Relaxed structures from a DFT study of W on Mo's site beside a vacancy of Te in free-standing monolayer 2H-MoTe2

They can include metastable forms and reference structures, such as a clean host or a free molecule. Learned potentials proposed many of the starting structures, and made any amorphous part.

A slab (Mo35Te71W, charge +1, net moment 3 μB), relaxed in rev-vdW-DF2:
107
Lattice="21.2289 0 0 -10.6145 18.3848 0 0 0 20" pbc="T T F"
Te 3.634 2.022 8.097
Te 17.595 2.022 8.097
Te -1.778 5.03 8.12
Te 1.778 5.03 8.12
Te -6.943 14.26 8.103
Te 6.943 14.26 8.103
Te 7.121 2.048 8.187
Te 14.108 2.048 8.187
Te 10.614 2.054 8.187
Te 5.313 5.116 8.226
Te 8.856 5.133 8.183
Te 12.372 5.133 8.183
Te 15.916 5.116 8.226
Te -3.541 8.143 8.173
Te 3.541 8.143 8.173
Te 7.093 8.198 8.18
Te 10.614 8.222 8.204
Te 14.135 8.198 8.18
Te -5.287 11.213 8.208
Te -1.754 11.182 8.176
Te 1.754 11.182 8.176
Te 5.287 11.213 8.208
Te 8.855 11.317 8.194
Te 12.374 11.317 8.194
Te -3.474 14.261 8.179
Te 0 14.256 8.19
Te 3.474 14.26 8.179
Te -5.2 17.326 8.183
Te 5.2 17.326 8.183
Te -8.651 17.419 8.159
Te -1.736 17.35 8.18
Te 1.736 17.35 8.18
Te 8.651 17.419 8.159
Te 0 8.063 8.251
Te 10.614 14.54 8.307
Mo 10.614 0.002 10
Mo 3.737 0.081 10
Mo 17.491 0.081 10
Te 0 1.571 10
Mo 5.333 3.026 10
Mo 15.896 3.026 10
Mo 2.099 3.14 10
Mo 8.863 3.088 10
Mo 12.366 3.088 10
Mo 19.13 3.14 10
Mo 0 5.917 10
Mo -3.477 6.119 10
Mo 3.477 6.119 10
Mo 7.105 6.164 10
Mo 10.614 6.158 10
Mo 14.124 6.164 10
Mo -1.8 9.154 10
Mo 1.799 9.154 10
Mo 5.303 9.156 10
Mo 15.926 9.156 10
Mo 8.836 9.26 10
Mo 12.392 9.26 10
Mo -3.492 12.23 10
Mo 0 12.2 10
Mo 3.491 12.23 10
Mo -7.055 12.297 10
Mo 7.054 12.297 10
Mo 10.614 12.364 10
Mo -8.494 15.338 10
Mo -5.239 15.265 10
Mo -1.743 15.307 10
Mo 1.743 15.307 10
Mo 5.238 15.265 10
Mo 8.494 15.338 10
W 10.614 16.976 10
Mo -3.479 18.38 10
Mo 3.479 18.38 10
Te 0 8.063 11.749
Te 10.614 14.54 11.693
Te 7.12 2.048 11.813
Te 14.108 2.048 11.813
Te 10.614 2.054 11.813
Te 5.313 5.116 11.774
Te 8.856 5.133 11.817
Te 12.372 5.133 11.817
Te 15.916 5.116 11.773
Te -3.541 8.143 11.827
Te 3.541 8.143 11.827
Te 7.093 8.198 11.82
Te 10.614 8.222 11.796
Te 14.135 8.198 11.82
Te -5.287 11.213 11.792
Te -1.754 11.182 11.824
Te 1.754 11.182 11.824
Te 5.286 11.213 11.792
Te 8.855 11.317 11.806
Te 12.374 11.317 11.806
Te -3.474 14.26 11.821
Te 0 14.256 11.81
Te 3.474 14.26 11.821
Te -5.2 17.326 11.817
Te 5.2 17.326 11.817
Te -8.651 17.419 11.841
Te -1.736 17.35 11.82
Te 1.736 17.35 11.82
Te 8.651 17.419 11.841
Te 3.634 2.023 11.902
Te 17.595 2.022 11.902
Te -1.778 5.03 11.88
Te 1.778 5.03 11.88
Te -6.943 14.26 11.898
Te 6.943 14.26 11.898

A slab (Mo35Te71W), relaxed in rev-vdW-DF2:
107
Lattice="21.2289 0 0 -10.6145 18.3848 0 0 0 20" pbc="T T F"
Te 0 2.054 8.016
Te 3.515 2.078 8.267
Te 7.071 2.054 8.33
Te 10.614 2.051 8.347
Te 14.158 2.054 8.33
Te 17.713 2.077 8.267
Te -1.782 5.061 8.276
Te 1.783 5.062 8.275
Te 5.313 5.114 8.32
Te 15.917 5.114 8.32
Te -3.542 8.161 8.333
Te 0 8.161 8.308
Te 3.542 8.161 8.333
Te -1.772 11.23 8.339
Te 1.772 11.23 8.339
Te -7.088 14.302 8.33
Te -3.544 14.299 8.338
Te 0 14.299 8.336
Te 3.544 14.299 8.338
Te 7.088 14.301 8.33
Te 10.614 14.297 8.323
Te -8.885 17.375 8.269
Te -5.312 17.368 8.302
Te -1.771 17.37 8.336
Te 1.77 17.369 8.336
Te 5.311 17.368 8.302
Te 8.884 17.374 8.268
Te 8.847 5.113 8.356
Te 12.382 5.113 8.356
Te 7.079 8.174 8.357
Te 10.615 8.175 8.361
Te 14.15 8.174 8.357
Te -5.313 11.233 8.35
Te 5.313 11.233 8.35
Te 8.847 11.236 8.358
Te 12.382 11.236 8.358
W -0.002 0.211 9.99
Mo -1.603 2.953 9.997
Mo 1.603 2.955 9.997
Mo 3.497 0.036 10.061
Mo 7.054 0.008 10.13
Mo 10.614 0.005 10.148
Mo 14.174 0.008 10.131
Mo 17.731 0.035 10.061
Mo 5.272 3.074 10.117
Mo 15.957 3.074 10.118
Mo 0 6.069 10.068
Mo 3.525 6.093 10.121
Mo 17.704 6.093 10.121
Mo -1.764 9.168 10.135
Mo 1.764 9.169 10.135
Mo 0 12.252 10.145
Mo -5.326 15.339 10.131
Mo -1.773 15.325 10.143
Mo 1.773 15.324 10.143
Mo 5.326 15.338 10.132
Mo 8.866 15.352 10.119
Mo 12.363 15.351 10.118
Mo 8.835 3.064 10.155
Mo 12.394 3.064 10.155
Mo 7.064 6.124 10.158
Mo 10.614 6.132 10.17
Mo 14.165 6.123 10.158
Mo -5.298 9.184 10.158
Mo 5.299 9.185 10.159
Mo 8.846 9.195 10.171
Mo 12.383 9.195 10.171
Mo -7.079 12.272 10.158
Mo -3.541 12.255 10.15
Mo 3.541 12.255 10.15
Mo 7.08 12.271 10.158
Mo 10.614 12.273 10.16
Te 7.029 2.045 11.942
Te 14.2 2.045 11.943
Te 3.392 2.051 11.869
Te 17.836 2.05 11.869
Te -1.7 4.962 11.866
Te 1.7 4.962 11.867
Te -3.514 8.128 11.947
Te 0 8.095 11.917
Te 3.514 8.128 11.947
Te -1.767 11.215 11.948
Te 1.766 11.215 11.948
Te -7.101 14.345 11.946
Te -3.555 14.314 11.946
Te 3.554 14.313 11.946
Te 7.102 14.345 11.946
Te -5.37 17.403 11.913
Te -1.788 17.373 11.945
Te 1.787 17.373 11.946
Te 5.369 17.403 11.913
Te -8.93 17.504 11.86
Te 8.928 17.504 11.862
Te 10.614 2.043 11.961
Te 5.276 5.09 11.952
Te 8.834 5.102 11.971
Te 12.394 5.102 11.971
Te 15.953 5.09 11.953
Te 7.065 8.167 11.972
Te 10.615 8.174 11.984
Te 14.164 8.167 11.972
Te -5.306 11.238 11.963
Te 5.306 11.238 11.963
Te 8.845 11.251 11.972
Te 12.384 11.252 11.972
Te 0 14.301 11.951
Te 10.615 14.341 11.95

A slab (Mo35Te71W, charge -1, net moment 1 μB), relaxed in rev-vdW-DF2:
107
Lattice="21.2289 0 0 -10.6145 18.3848 0 0 0 20" pbc="T T F"
Te 0 2.086 8.016
Te 3.559 2.055 8.23
Te 17.671 2.055 8.23
Te 7.081 2.048 8.331
Te 10.614 2.046 8.346
Te 14.148 2.048 8.331
Te -1.783 5.066 8.283
Te 1.783 5.066 8.283
Te 5.316 5.112 8.318
Te 15.913 5.112 8.318
Te -3.54 8.165 8.335
Te 0 8.159 8.307
Te 3.54 8.165 8.334
Te -1.771 11.228 8.344
Te 1.771 11.228 8.344
Te -7.088 14.31 8.337
Te -3.54 14.294 8.341
Te 0 14.294 8.339
Te 3.539 14.294 8.341
Te 7.088 14.31 8.337
Te 10.614 14.312 8.335
Te -8.891 17.396 8.297
Te -5.301 17.357 8.3
Te -1.766 17.362 8.334
Te 1.766 17.362 8.334
Te 5.301 17.357 8.3
Te 8.89 17.396 8.297
Te 8.849 5.112 8.355
Te 12.38 5.112 8.355
Te 7.078 8.176 8.364
Te 10.614 8.18 8.368
Te 14.151 8.176 8.364
Te -5.313 11.237 8.357
Te 5.313 11.237 8.357
Te 8.848 11.245 8.367
Te 12.381 11.245 8.368
W -0.001 0.273 10.016
Mo 1.695 2.902 9.968
Mo 19.535 2.901 9.968
Mo 3.531 0.039 10.063
Mo 10.614 -0.001 10.147
Mo 17.698 0.039 10.063
Mo 5.276 3.063 10.11
Mo 15.953 3.063 10.11
Mo 0 6.088 10.076
Mo 3.538 6.1 10.116
Mo 17.691 6.1 10.117
Mo -1.76 9.17 10.138
Mo 1.76 9.17 10.138
Mo 0 12.251 10.149
Mo -5.315 15.334 10.135
Mo -1.769 15.321 10.145
Mo 1.769 15.321 10.145
Mo 5.315 15.334 10.135
Mo -8.862 15.357 10.128
Mo 8.861 15.357 10.128
Mo -3.549 18.383 10.129
Mo 3.549 18.383 10.129
Mo 8.841 3.063 10.154
Mo 12.388 3.063 10.154
Mo 7.069 6.12 10.157
Mo 10.614 6.131 10.171
Mo 14.16 6.12 10.158
Mo -5.295 9.188 10.162
Mo 5.295 9.188 10.162
Mo 8.845 9.2 10.176
Mo 12.384 9.2 10.176
Mo -7.077 12.278 10.165
Mo -3.537 12.255 10.155
Mo 3.537 12.255 10.155
Mo 7.077 12.278 10.165
Mo 10.614 12.284 10.169
Te -1.713 4.932 11.833
Te 1.713 4.933 11.833
Te 3.422 2.033 11.892
Te 7.033 2.042 11.935
Te 14.196 2.042 11.935
Te 17.807 2.033 11.892
Te 5.277 5.082 11.944
Te 15.952 5.082 11.945
Te -3.512 8.125 11.948
Te 0 8.097 11.926
Te 3.512 8.125 11.948
Te -5.355 17.396 11.917
Te -1.783 17.369 11.947
Te 1.783 17.369 11.947
Te 5.355 17.396 11.917
Te -8.922 17.527 11.861
Te 8.921 17.527 11.861
Te 10.614 2.039 11.96
Te 8.836 5.099 11.97
Te 12.393 5.099 11.97
Te 7.063 8.164 11.971
Te 10.614 8.174 11.984
Te 14.166 8.164 11.971
Te -5.304 11.239 11.967
Te -1.765 11.213 11.953
Te 1.765 11.213 11.952
Te 5.304 11.239 11.967
Te 8.844 11.257 11.977
Te 12.385 11.258 11.976
Te -3.549 14.31 11.951
Te 0 14.298 11.954
Te 3.548 14.31 11.95
Te -7.097 14.352 11.953
Te 7.097 14.352 11.953
Te 10.614 14.357 11.959

A slab (Mo35Te71W, charge -2, net moment 2 μB), relaxed in rev-vdW-DF2:
107
Lattice="21.2289 0 0 -10.6145 18.3848 0 0 0 20" pbc="T T F"
Te 0.004 2.087 8.009
Te 3.562 2.056 8.231
Te 17.671 2.055 8.234
Te 7.082 2.047 8.337
Te 14.149 2.047 8.337
Te -1.784 5.062 8.29
Te 1.785 5.069 8.283
Te 5.317 5.112 8.326
Te 15.914 5.111 8.329
Te -3.54 8.164 8.341
Te 0 8.158 8.315
Te 3.541 8.165 8.34
Te -7.088 14.31 8.346
Te 0 14.291 8.347
Te 3.54 14.293 8.349
Te 7.089 14.309 8.345
Te 10.615 14.313 8.347
Te -8.892 17.399 8.306
Te -5.301 17.356 8.308
Te -1.766 17.36 8.343
Te 1.765 17.36 8.343
Te 5.3 17.356 8.307
Te 8.887 17.395 8.298
Te 10.615 2.047 8.358
Te 8.849 5.113 8.366
Te 12.381 5.113 8.367
Te 7.079 8.176 8.374
Te 10.615 8.18 8.381
Te 14.151 8.176 8.376
Te -5.313 11.235 8.37
Te -1.772 11.226 8.353
Te 1.771 11.227 8.352
Te 5.314 11.235 8.368
Te 8.849 11.245 8.38
Te 12.382 11.245 8.381
Te -3.54 14.293 8.35
W -0.016 0.281 10.016
Mo 1.694 2.906 9.963
Mo 19.543 2.892 9.969
Mo 3.532 0.045 10.066
Mo 7.064 -0.001 10.134
Mo 14.164 -0.001 10.133
Mo 17.699 0.04 10.065
Mo 5.276 3.061 10.113
Mo 15.955 3.059 10.115
Mo 0.002 6.084 10.077
Mo 3.536 6.101 10.12
Mo 17.694 6.102 10.122
Mo -1.761 9.167 10.144
Mo 1.761 9.167 10.143
Mo -5.317 15.334 10.142
Mo 5.317 15.334 10.14
Mo -8.859 15.36 10.134
Mo 8.859 15.362 10.134
Mo 8.837 3.062 10.161
Mo 12.394 3.061 10.161
Mo 7.068 6.12 10.164
Mo 10.614 6.131 10.18
Mo 14.162 6.119 10.166
Mo -5.292 9.184 10.17
Mo 5.294 9.184 10.169
Mo 8.845 9.198 10.186
Mo 12.384 9.198 10.186
Mo 0 12.249 10.155
Mo -7.076 12.281 10.174
Mo -3.536 12.255 10.163
Mo 3.536 12.254 10.162
Mo 7.077 12.281 10.173
Mo 10.615 12.286 10.177
Mo -1.768 15.318 10.151
Mo 1.768 15.317 10.151
Mo 0 18.382 10.153
Te -1.71 4.927 11.831
Te 1.713 4.931 11.833
Te 3.42 2.037 11.891
Te 7.031 2.041 11.939
Te 14.199 2.04 11.94
Te 17.811 2.032 11.893
Te 5.274 5.081 11.945
Te 15.956 5.08 11.947
Te 0.001 8.092 11.926
Te -5.357 17.397 11.919
Te -1.784 17.368 11.95
Te 1.784 17.367 11.949
Te 5.356 17.396 11.918
Te -8.928 17.534 11.856
Te 8.918 17.529 11.865
Te 10.615 2.038 11.961
Te 8.834 5.099 11.975
Te 12.395 5.098 11.975
Te -3.51 8.122 11.955
Te 3.511 8.122 11.953
Te 7.061 8.163 11.976
Te 10.614 8.174 11.991
Te 14.168 8.163 11.977
Te -5.303 11.237 11.971
Te -1.764 11.21 11.956
Te 1.765 11.21 11.956
Te 5.304 11.237 11.97
Te 8.844 11.258 11.981
Te 12.385 11.258 11.982
Te -3.549 14.311 11.955
Te 0 14.295 11.958
Te 3.55 14.31 11.954
Te -7.097 14.354 11.959
Te 7.097 14.354 11.957
Te 10.614 14.361 11.961
